Relaxed structures: Pnma SrIn2O4(001) on P-3m1 La2O3(0001)

2 cells of SrIn2O4(001) on 5 of La2O3(0001), with [010] along [1-100]; the film is strained by +3.8% and −0.2% in the plane and −1.4% along its normal. The learned potential PET-MAD placed the film on the substrate, for up to three pairs of terminations. DFT then relaxed up to 6 Å on each side of the interface, with the rest of the substrate held and the rest of the film rigid, and the same atoms of each slab alone.

The interface (32 In, 30 La, 109 O and 16 Sr atoms), relaxed in r2SCAN+rVV10:
187
Lattice="0 6.7967 0 -9.8102 -3.3984 0 0 0 53.76" pbc="T T F"
O -5.888 -1.136 7.03
O -7.849 2.262 7.03
O -3.925 2.262 7.03
O -0.001 2.262 7.03
O -1.963 5.66 7.03
La -7.851 -2.271 7.658
La -5.889 1.127 7.658
La -1.965 1.127 7.658
La -3.927 4.525 7.658
La -0.003 4.525 7.658
O -9.808 -3.392 9.193
O -7.846 0.007 9.193
O -3.921 0.007 9.193
O -5.883 3.405 9.193
O -1.959 3.405 9.193
La -5.889 -1.135 10.687
La -7.851 2.263 10.687
La -3.927 2.263 10.687
La -0.003 2.263 10.687
La -1.965 5.662 10.687
O -7.846 -2.265 11.36
O -9.808 1.134 11.36
O -5.884 1.134 11.36
O -1.96 1.134 11.36
O -3.922 4.532 11.36
O -5.886 -1.133 13.126
O -7.848 2.266 13.126
O -3.924 2.266 13.126
O 0 2.266 13.126
O -1.962 5.664 13.126
La -7.848 -2.266 13.784
La -5.886 1.133 13.784
La -1.962 1.133 13.784
La -3.924 4.531 13.784
La 0 4.531 13.784
O -7.848 0 15.275
O -3.924 0 15.275
O 0 0 15.275
O -5.886 3.398 15.275
O -1.962 3.398 15.275
La -5.886 -1.133 16.766
La -7.848 2.266 16.766
La -3.924 2.266 16.766
La 0 2.266 16.766
La -1.962 5.664 16.766
O -7.848 -2.266 17.424
O -5.886 1.133 17.424
O -1.962 1.133 17.424
O -3.924 4.531 17.424
O 0 4.531 17.424
O -9.805 -1.196 19.131
O -7.846 2.273 19.195
O -3.916 2.299 19.209
O -5.812 -1.13 19.319
O -2.041 5.662 19.288
La -7.842 -2.233 19.83
La -0.029 4.48 19.826
La -5.884 1.179 19.884
La -1.944 1.173 19.918
La -3.907 4.474 19.973
O -7.918 -0.013 21.169
O -1.538 3.203 21.416
O -6.188 3.282 21.434
O -0.084 6.574 21.434
O -3.797 0.638 21.741
O -3.81 4.623 22.485
La -7.97 2.267 22.633
La -5.977 -1.259 22.956
La -9.598 -0.797 23.019
La -1.961 5.976 22.981
La -3.603 2.426 23.245
O -7.95 -2.512 23.603
O -7.537 0.267 23.888
O -1.506 1.345 23.912
O -0.378 4.723 24.091
O -5.106 1.525 24.931
O -5.392 4.848 25.077
O -2.644 -0.459 25.663
O -2.68 3.098 25.729
Sr -7.829 -2.006 25.946
Sr -7.894 1.354 25.939
In -1.467 1.314 26.105
In -1.318 4.706 26.099
In -4.69 -0.241 26.22
In -4.718 3.155 26.322
O -9.664 -0.411 26.448
O -9.659 3.102 26.483
O -6.63 -0.276 27.272
O -6.656 3.077 27.286
O -4.288 1.376 27.734
O -4.31 4.794 27.766
O -1.35 1.357 28.261
O -1.298 4.741 28.252
In -9.704 -0.355 28.642
In -9.7 3.064 28.641
In -6.228 -2.006 28.731
In -6.229 1.379 28.722
Sr -3.043 -0.339 29.139
Sr -3.037 3.067 29.145
O -8.347 -2.023 29.262
O -8.353 1.364 29.257
O -5.708 -0.317 29.945
O -5.704 3.075 29.936
O -0.777 3.066 30.632
O -0.777 6.464 30.632
O -3.433 1.365 31.214
O -3.433 4.763 31.214
Sr -7.968 -0.332 31.393
Sr -7.968 3.066 31.393
In -4.769 -0.332 31.841
In -4.769 3.066 31.841
In -1.345 1.367 31.876
In -1.345 4.765 31.876
O -6.248 -2.028 32.239
O -6.248 1.37 32.239
O -9.199 -2.043 32.865
O -9.199 1.355 32.865
O -1.751 -0.327 33.335
O -1.751 3.071 33.335
O -4.703 -0.345 33.963
O -4.703 3.054 33.963
In -9.606 -0.341 34.324
In -9.606 3.057 34.324
In -6.182 -2.038 34.36
In -6.182 1.361 34.36
Sr -2.984 1.356 34.808
Sr -2.984 4.754 34.808
O -7.519 -0.337 34.987
O -7.519 3.062 34.987
O -0.366 1.358 35.568
O -0.366 4.757 35.568
O -5.271 1.358 36.31
O -5.271 4.756 36.31
O -2.614 -0.336 36.892
O -2.614 3.062 36.892
Sr -7.889 -2.046 37.069
Sr -7.889 1.352 37.069
In -1.277 1.363 37.519
In -1.277 4.761 37.519
In -4.702 -0.342 37.553
In -4.702 3.057 37.553
O -9.608 -0.343 37.915
O -9.608 3.055 37.915
O -6.658 -0.331 38.543
O -6.658 3.068 38.543
O -4.295 1.355 39.013
O -4.295 4.753 39.013
O -1.343 1.373 39.639
O -1.343 4.772 39.639
In -6.25 -2.033 40.002
In -9.673 -0.332 40.036
In -6.25 1.365 40.002
In -9.673 3.067 40.036
Sr -3.062 -0.329 40.485
Sr -3.062 3.069 40.485
O -8.338 -2.033 40.664
O -8.338 1.366 40.664
O -5.683 -0.334 41.246
O -5.683 3.065 41.246
O -0.806 3.067 41.941
O -0.806 6.465 41.941
O -3.457 1.367 42.611
O -3.457 4.765 42.611
Sr -8.001 -0.335 42.767
Sr -8.001 3.063 42.767
In -4.76 -0.333 43.223
In -1.319 1.368 43.188
In -4.76 3.065 43.223
In -1.319 4.766 43.188
O -6.189 -2.032 43.555
O -6.189 1.366 43.555
O -9.215 -2.034 44.164
O -9.215 1.365 44.164
O -1.883 -0.331 44.565
O -1.883 3.068 44.565
O -4.823 -0.33 45.543
O -4.823 3.068 45.543
In -6.44 -2.034 45.629
In -6.44 1.364 45.629
In -9.708 -0.33 45.78
In -9.708 3.068 45.78
Sr -2.935 1.37 45.964
Sr -2.935 4.768 45.964
O -7.569 -0.335 46.082
O -7.569 3.063 46.082
O -0.694 1.369 46.73
O -0.694 4.768 46.73

The strained slab of Pnma SrIn2O4(001) alone (32 In, 64 O and 16 Sr atoms), relaxed in r2SCAN+rVV10:
112
Lattice="0 6.7967 0 -9.8102 -3.3984 0 0 0 35.84" pbc="T T F"
O -5.576 1.347 7.127
O -5.577 4.746 7.127
O -2.644 -0.35 7.778
O -2.644 3.049 7.779
Sr -7.821 -2.05 7.893
Sr -7.82 1.348 7.891
In -4.781 -0.352 8.089
In -4.782 3.047 8.089
In -1.516 1.349 8.235
In -1.515 4.748 8.235
O -9.708 -0.351 8.33
O -9.708 3.047 8.33
O -6.772 -0.35 9.295
O -6.771 3.047 9.295
O -4.295 1.35 9.693
O -4.296 4.749 9.694
O -1.278 1.349 10.306
O -1.278 4.747 10.305
In -9.66 -0.351 10.645
In -9.66 3.047 10.645
In -6.213 -2.049 10.675
In -6.213 1.349 10.675
Sr -3.084 -0.349 11.104
Sr -3.084 3.049 11.104
O -8.353 -2.05 11.247
O -8.352 1.349 11.248
O -5.693 -0.35 11.912
O -5.693 3.049 11.912
O -0.765 3.049 12.614
O -0.765 6.447 12.614
O -3.422 1.348 13.196
O -3.422 4.746 13.196
Sr -7.956 -0.349 13.375
Sr -7.956 3.049 13.375
In -4.757 -0.349 13.823
In -4.757 3.049 13.823
In -1.334 1.35 13.858
In -1.334 4.748 13.858
O -6.237 -2.046 14.22
O -6.237 1.353 14.22
O -9.188 -2.06 14.847
O -9.188 1.338 14.847
O -1.74 -0.344 15.316
O -1.74 3.054 15.316
O -4.692 -0.362 15.945
O -4.692 3.036 15.945
In -6.17 -2.055 16.341
In -9.594 -0.359 16.306
In -6.17 1.344 16.341
In -9.594 3.04 16.306
Sr -2.972 1.339 16.79
Sr -2.972 4.737 16.79
O -7.507 -0.354 16.969
O -7.507 3.044 16.969
O -0.355 1.341 17.55
O -0.355 4.74 17.55
O -5.259 1.341 18.292
O -5.259 4.739 18.292
O -2.602 -0.353 18.873
O -2.602 3.045 18.873
Sr -7.878 -2.063 19.051
Sr -7.878 1.335 19.051
In -4.69 -0.359 19.535
In -1.266 1.345 19.501
In -4.69 3.039 19.535
In -1.266 4.744 19.501
O -9.597 -0.36 19.896
O -9.597 3.038 19.896
O -6.646 -0.348 20.525
O -6.646 3.05 20.525
O -4.283 1.338 20.995
O -4.283 4.736 20.995
O -1.331 1.356 21.621
O -1.331 4.755 21.621
In -6.239 -2.05 21.984
In -9.661 -0.349 22.018
In -6.239 1.348 21.984
In -9.661 3.05 22.018
Sr -3.051 -0.347 22.466
Sr -3.051 3.052 22.466
O -8.326 -2.05 22.646
O -8.326 1.349 22.646
O -5.671 -0.351 23.228
O -5.671 3.047 23.228
O -0.794 3.05 23.923
O -0.794 6.448 23.923
O -3.446 1.35 24.593
O -3.446 4.748 24.593
Sr -7.99 -0.352 24.749
Sr -7.99 3.046 24.749
In -4.748 -0.35 25.205
In -1.307 1.35 25.17
In -4.748 3.048 25.205
In -1.307 4.749 25.17
O -6.177 -2.05 25.537
O -6.177 1.349 25.537
O -9.203 -2.051 26.146
O -9.203 1.348 26.146
O -1.871 -0.348 26.547
O -1.871 3.05 26.547
O -4.812 -0.347 27.524
O -4.812 3.051 27.524
In -6.429 -2.051 27.611
In -6.429 1.347 27.611
In -9.696 -0.347 27.762
In -9.696 3.051 27.762
Sr -2.924 1.353 27.946
Sr -2.924 4.751 27.946
O -7.557 -0.352 28.064
O -7.557 3.046 28.064
O -0.683 1.352 28.712
O -0.683 4.75 28.712
